Relaxed structures: P63mc ZnO(11-20) on C2/c LaNbO4(010)

1 cell of ZnO(11-20) on 1 of LaNbO4(010), with [0001] along [001]; the film is strained by +3.1% and −4.2% in the plane and +0.6% along its normal. The learned potential PET-MAD placed the film on the substrate, for up to three pairs of terminations. DFT then relaxed up to 6 Å on each side of the interface, with the rest of the substrate held and the rest of the film rigid, and the same atoms of each slab alone.

The interface (8 La, 8 Nb, 60 O and 28 Zn atoms), relaxed in r2SCAN+rVV10:
104
Lattice="5.1926 0 0 0.4083 5.5417 0 0 0 57.6" pbc="T T F"
O 2.933 1.091 6.602
O 5.265 4.471 6.603
La 1.5 2.777 7.484
Nb 3.892 0.007 7.712
O 5.141 1.27 8.507
O 3.06 4.278 8.505
O 2.464 1.338 9.316
O 0.544 4.208 9.317
Nb 1.298 0.003 10.075
La 4.1 2.775 10.403
O 0.113 0.822 11.244
O 2.887 4.721 11.246
O 2.679 1.942 12.284
O 0.325 3.599 12.284
La 3.895 0 13.151
Nb 1.502 2.771 13.451
O 0.368 1.461 14.268
O 2.637 4.08 14.268
O 2.964 1.461 15.009
O 5.233 4.08 15.009
Nb 4.099 2.771 15.826
La 1.298 0 16.127
O 5.276 1.942 16.993
O 2.922 3.599 16.993
O 2.718 0.829 18.018
O 5.48 4.713 18.018
La 1.502 2.771 18.884
Nb 3.895 0 19.185
O 5.029 1.31 20.002
O 3.168 4.232 20.002
O 2.433 1.31 20.743
O 0.572 4.232 20.743
Nb 1.298 0 21.56
La 4.099 2.771 21.86
O 0.121 0.829 22.726
O 2.883 4.713 22.726
O 2.649 1.929 23.726
O 0.313 3.596 23.78
La 4.305 5.54 24.617
Nb 1.51 2.757 24.926
O 2.644 4.087 25.706
O 0.286 1.512 25.759
O 2.844 1.487 26.388
O 5.244 4.085 26.571
Nb 4.056 2.736 27.25
La 1.315 0.038 27.607
O 4.893 1.588 28.439
O 2.862 3.538 28.385
O 2.369 0.436 29.823
O 5.459 4.292 29.859
Zn 4.294 0.518 30.029
Zn 2.154 4.118 30.165
Zn 4.753 3.319 31.405
Zn 1.906 1.357 31.488
O 5.146 1.404 31.546
O 2.784 3.124 31.629
O 2.505 0.421 33.121
Zn 4.479 0.494 33.149
O 5.392 4.13 33.117
Zn 2.165 4.152 33.193
Zn 4.709 3.25 34.737
O 5.187 1.343 34.767
Zn 1.965 1.378 34.754
O 2.737 3.184 34.784
O 2.519 0.431 36.38
Zn 4.494 0.469 36.38
O 5.387 4.105 36.38
Zn 2.169 4.155 36.38
O 5.183 1.334 38.006
Zn 1.965 1.384 38.006
O 2.723 3.202 38.007
Zn 4.698 3.24 38.006
O 2.519 0.431 39.633
Zn 4.494 0.469 39.633
O 5.387 4.105 39.632
Zn 2.169 4.155 39.633
O 5.183 1.334 41.259
Zn 1.965 1.384 41.259
O 2.723 3.202 41.259
Zn 4.698 3.24 41.259
O 2.519 0.431 42.886
Zn 4.494 0.469 42.885
O 5.387 4.105 42.885
Zn 2.169 4.155 42.885
O 5.183 1.334 44.511
Zn 1.965 1.384 44.512
O 2.723 3.202 44.512
Zn 4.698 3.24 44.512
O 2.519 0.431 46.138
Zn 4.494 0.469 46.138
O 5.387 4.105 46.138
Zn 2.169 4.155 46.138
Zn 1.96 1.403 47.74
Zn 4.682 3.222 47.733
O 5.178 1.321 47.766
O 2.709 3.223 47.776
Zn 4.504 0.431 49.427
O 2.537 0.455 49.374
O 5.379 4.076 49.375
Zn 2.154 4.208 49.426
Zn 1.852 1.614 50.777
Zn 4.521 3.021 50.752
O 5.224 1.3 50.997
O 2.7 3.258 51.022

The strained slab of P63mc ZnO(11-20) alone (28 O and 28 Zn atoms), relaxed in r2SCAN+rVV10:
56
Lattice="5.1926 0 0 0.4083 5.5417 0 0 0 34.56" pbc="T T F"
O 2.518 0.479 6.707
O 5.451 4.063 6.731
Zn 4.338 0.241 6.977
Zn 2.079 4.377 6.953
Zn 1.971 1.43 8.302
Zn 4.73 3.194 8.3
O 5.196 1.297 8.354
O 2.763 3.218 8.355
O 2.526 0.445 9.952
Zn 4.499 0.443 9.997
O 5.404 4.083 9.961
Zn 2.186 4.166 9.99
O 5.201 1.325 11.596
Zn 1.983 1.38 11.587
O 2.744 3.195 11.595
Zn 4.718 3.228 11.586
O 2.533 0.422 13.211
Zn 4.508 0.461 13.211
Zn 2.183 4.147 13.211
O 5.401 4.097 13.211
O 5.197 1.326 14.837
Zn 1.979 1.376 14.837
O 2.737 3.193 14.838
Zn 4.712 3.232 14.837
O 2.533 0.422 16.464
Zn 4.508 0.461 16.464
Zn 2.183 4.147 16.464
O 5.401 4.097 16.463
O 5.197 1.326 18.09
Zn 1.979 1.376 18.09
O 2.737 3.193 18.09
Zn 4.712 3.232 18.09
O 2.533 0.422 19.717
Zn 4.508 0.461 19.716
Zn 2.183 4.147 19.716
O 5.401 4.097 19.716
O 5.197 1.326 21.342
Zn 1.979 1.376 21.343
O 2.737 3.193 21.343
Zn 4.712 3.232 21.343
O 2.533 0.422 22.969
Zn 4.508 0.461 22.969
Zn 2.183 4.147 22.969
O 5.401 4.097 22.969
O 5.192 1.313 24.597
Zn 1.974 1.395 24.571
O 2.723 3.215 24.608
Zn 4.696 3.214 24.564
O 2.551 0.447 26.205
O 5.393 4.068 26.206
Zn 4.518 0.423 26.258
Zn 2.168 4.2 26.257
Zn 1.866 1.605 27.608
Zn 4.535 3.012 27.583
O 5.238 1.292 27.828
O 2.714 3.25 27.853
